Relaxed surfaces of PReS6Pt8O32 (P2)

Miller indices refer to the conventional cell with roughly a = 8.7 Å, b = 8.9 Å, c = 8.7 Å, beta = 90.1°. A slab's termination, or an adsorbate's site, needn't be the most stable one. Unless it was free, the lattice is the bulk crystal's, which may come from another functional.

A (001) slab (64 O, 2 P, 16 Pt, 2 Re and 12 S atoms), relaxed in r2SCAN with the first 48 atoms held:
96
Lattice="8.9348 0 0 0 8.6946 0 0 0 30.6828" pbc="T T F"
O 5.256 0.92 11.749
O 8.035 0.886 11.67
O 5.326 5.227 11.716
O 8.119 5.233 11.72
O 0.834 3.49 11.884
O 3.672 3.482 11.897
O 0.822 7.788 11.867
O 3.608 7.862 11.85
Pt 2.221 6.62 12.647
S 4.42 0.097 12.673
P 8.912 0.097 12.673
Pt 2.221 2.268 12.698
S 0.014 4.444 12.673
S 4.486 4.444 12.673
O 3.672 5.407 13.449
O 3.608 1.026 13.495
O 0.822 1.101 13.478
O 0.834 5.398 13.461
O 5.326 3.661 13.629
O 8.119 3.655 13.625
O 5.256 7.969 13.596
O 8.035 8.003 13.676
Pt 6.635 0.154 14.781
Pt 6.728 4.483 14.818
O 7.958 1.13 15.864
O 5.235 0.965 16.035
O 5.332 5.303 16.037
O 8.153 5.287 16.028
O 0.935 7.721 16.032
O 3.625 7.902 16.148
O 0.88 3.55 16.186
O 3.685 3.557 16.163
Pt 2.294 6.616 16.93
S 4.44 0.145 16.975
Re 8.899 0.145 16.975
Pt 2.294 2.368 17.019
S 0.038 4.492 16.975
S 4.516 4.492 16.975
O 3.625 1.083 17.801
O 0.88 5.435 17.764
O 3.685 5.427 17.786
O 0.935 1.264 17.917
O 5.332 3.681 17.912
O 8.153 3.698 17.922
O 5.235 8.02 17.914
O 7.958 7.855 18.085
Pt 6.728 4.502 19.131
Pt 6.635 0.136 19.168
O 8.083 0.938 7.114
O 5.357 0.795 7.444
O 5.334 5.28 7.409
O 8.251 5.271 7.407
O 1.015 7.616 7.379
O 0.944 3.514 7.615
O 3.705 3.525 7.573
O 3.637 7.83 7.591
Re 0.01 0.067 8.262
S 4.508 0.108 8.35
S 0.068 4.51 8.339
S 4.573 4.512 8.323
Pt 2.352 2.353 8.421
Pt 2.345 6.542 8.381
O 3.641 1.043 9.184
O 0.986 1.182 9.218
O 0.975 5.358 9.224
O 3.685 5.354 9.24
O 5.36 3.659 9.292
O 8.185 3.69 9.312
O 7.926 7.872 9.399
O 5.197 7.958 9.393
Pt 6.742 4.443 10.48
Pt 6.618 0.059 10.552
O 5.294 5.401 20.206
O 8.153 5.415 20.204
O 0.804 3.646 20.345
O 7.947 0.881 20.45
O 3.704 3.629 20.363
O 0.901 7.995 20.381
O 3.603 8.058 20.421
O 5.355 0.959 20.527
Pt 2.246 6.768 21.14
Pt 2.222 2.49 21.153
S 0.027 4.607 21.168
S 4.48 4.594 21.173
P 0.117 0.236 21.311
S 4.329 0.265 21.349
O 0.887 5.533 21.942
O 3.634 5.528 21.949
O 3.531 1.3 22.033
O 0.875 1.371 21.992
O 8.094 3.903 22.148
O 5.354 3.886 22.151
O 4.83 8.197 22.545
O 8.585 8.157 22.601
Pt 6.736 7.721 22.669
Pt 6.715 5.372 22.793

A (001) slab (64 O, 2 P, 16 Pt, 2 Re and 12 S atoms), relaxed in r2SCAN with the first 50 atoms held:
96
Lattice="8.9348 0 0 0 8.6946 0 0 0 31.6916" pbc="T T F"
Pt 6.635 0.04 11.61
Pt 6.728 4.405 11.573
O 8.035 0.886 12.716
O 5.256 0.92 12.795
O 5.326 5.227 12.762
O 8.119 5.233 12.766
O 0.834 3.49 12.93
O 3.672 3.482 12.943
O 0.822 7.788 12.913
O 3.608 7.862 12.896
S 4.42 0.097 13.719
P 8.912 0.097 13.719
Pt 2.221 2.268 13.745
S 0.014 4.444 13.719
S 4.486 4.444 13.719
Pt 2.221 6.62 13.693
O 3.608 1.026 14.541
O 0.822 1.101 14.524
O 0.834 5.398 14.507
O 3.672 5.407 14.495
O 5.256 7.969 14.642
O 5.326 3.661 14.675
O 8.119 3.655 14.671
O 8.035 8.003 14.722
Pt 6.635 0.154 15.827
Pt 6.728 4.483 15.864
O 7.958 1.13 16.91
O 5.235 0.965 17.081
O 5.332 5.303 17.083
O 8.153 5.287 17.074
O 0.935 7.721 17.078
O 0.88 3.55 17.232
O 3.685 3.557 17.209
O 3.625 7.902 17.194
S 4.44 0.145 18.021
Re 8.899 0.145 18.021
S 0.038 4.492 18.021
S 4.516 4.492 18.021
Pt 2.294 6.616 17.976
Pt 2.294 2.368 18.065
O 3.625 1.083 18.847
O 0.88 5.435 18.81
O 3.685 5.427 18.832
O 0.935 1.264 18.963
O 5.332 3.681 18.958
O 8.153 3.698 18.968
O 5.235 8.02 18.96
O 7.958 7.855 19.131
Pt 6.635 0.136 20.214
Pt 6.728 4.502 20.177
O 7.896 4.251 8.16
O 5.472 4.379 8.22
Pt 6.616 2.647 8.281
O 0.879 7.843 8.322
O 5.233 1.043 8.439
O 7.88 1.136 8.378
O 3.67 8.008 8.465
O 0.924 3.158 8.734
O 3.516 3.274 8.741
Pt 2.276 6.639 8.998
S 4.484 4.235 9.322
S 8.912 4.169 9.252
S 4.511 0.158 9.378
Re 8.821 0.09 9.451
O 0.623 5.47 9.486
Pt 2.268 2.099 9.697
O 3.853 5.514 9.688
O 5.356 7.953 10.189
O 3.703 0.909 10.391
O 5.127 3.649 10.525
O 8.304 3.658 10.503
O 7.894 7.695 10.479
O 0.923 0.978 10.561
O 8.195 0.889 21.178
O 5.086 0.986 21.21
O 0.789 3.711 21.334
O 3.693 3.757 21.335
O 5.417 5.361 21.435
O 8.02 5.328 21.482
Pt 2.248 2.585 22.081
O 0.641 7.753 22.185
O 3.805 7.876 22.181
S 4.56 4.494 22.31
S 8.881 4.45 22.333
P 8.913 0.399 22.471
S 4.468 0.459 22.473
Pt 2.218 6.628 22.671
O 0.983 1.448 22.936
O 3.558 1.485 23.016
O 5.336 3.629 23.204
O 0.786 5.307 23.221
O 3.751 5.374 23.196
O 8.125 3.591 23.254
Pt 6.73 2.01 23.403
O 5.508 0.349 23.527
O 7.907 0.415 23.641

A (100) slab (64 O, 2 P, 16 Pt, 2 Re and 12 S atoms), relaxed in r2SCAN with the first 50 atoms held:
96
Lattice="8.9348 0 0 0 8.605 0 0 0 31.8559" pbc="T T F"
Pt 2.221 8.457 11.601
Pt 2.294 4.135 11.653
O 3.672 0.64 12.824
O 0.834 0.653 12.833
O 0.88 4.955 12.844
O 3.685 4.978 12.852
O 5.332 3.228 12.956
O 8.153 3.218 12.972
O 5.326 7.511 12.984
O 8.119 7.515 12.978
Pt 6.728 1.999 13.763
S 0.038 4.156 13.777
S 4.516 4.156 13.777
Pt 6.728 6.312 13.792
S 0.014 8.458 13.777
S 4.486 8.458 13.777
O 5.326 0.801 14.571
O 8.119 0.797 14.577
O 5.332 5.084 14.599
O 8.153 5.094 14.583
O 3.685 3.334 14.703
O 0.88 3.356 14.711
O 0.834 7.659 14.722
O 3.672 7.672 14.731
Pt 2.294 4.176 15.902
Pt 2.221 8.46 15.954
O 0.935 5.062 17.016
O 0.822 0.621 17.13
O 7.958 3.008 17.127
O 3.608 0.637 17.204
O 3.625 4.944 17.196
O 5.235 3.177 17.294
O 8.035 7.415 17.324
O 5.256 7.495 17.291
Pt 6.635 1.914 18.091
S 4.44 4.107 18.124
Re 8.899 4.107 18.124
S 4.42 8.409 18.124
P 8.912 8.409 18.124
Pt 6.635 6.3 18.158
O 8.035 0.798 18.925
O 5.256 0.718 18.958
O 5.235 5.037 18.955
O 3.608 7.577 19.045
O 3.625 3.27 19.053
O 7.958 5.206 19.122
O 0.822 7.593 19.119
O 0.935 3.152 19.233
Pt 2.294 4.038 20.347
Pt 2.221 8.359 20.295
O 1.002 8.436 8.116
O 7.936 3.362 8.279
Pt 2.213 6.874 8.262
O 3.451 8.535 8.271
O 0.892 5.422 8.373
O 5.086 3.334 8.463
O 3.531 5.112 8.577
O 5.318 7.239 8.69
O 7.904 7.347 8.772
Pt 6.629 2.11 9.019
S 4.451 8.263 9.335
P 8.922 8.361 9.296
S 4.338 4.218 9.406
Re 8.853 4.388 9.395
O 8.269 1.109 9.588
Pt 6.652 6.164 9.653
O 5.198 0.854 9.763
O 3.535 3.321 10.298
O 0.953 3.388 10.405
O 5.248 4.919 10.366
O 3.798 7.678 10.537
O 0.67 7.788 10.548
O 8.011 5.217 10.719
O 0.673 4.759 21.368
O 3.89 4.812 21.353
O 5.264 7.552 21.482
O 8.169 7.556 21.486
O 0.937 0.572 21.631
O 3.561 0.571 21.625
Pt 6.72 6.406 22.229
O 5.099 2.977 22.355
O 8.353 2.967 22.379
S 0.086 8.291 22.467
S 4.41 8.296 22.46
S 0.041 4.273 22.633
S 4.486 4.287 22.617
Pt 6.72 1.796 22.852
O 8.025 5.275 23.138
O 5.436 5.27 23.163
O 5.248 0.524 23.386
O 8.189 0.524 23.393
O 0.853 7.434 23.396
O 3.65 7.434 23.391
Pt 2.255 5.887 23.526
O 1.059 4.225 23.717
O 3.446 4.222 23.681
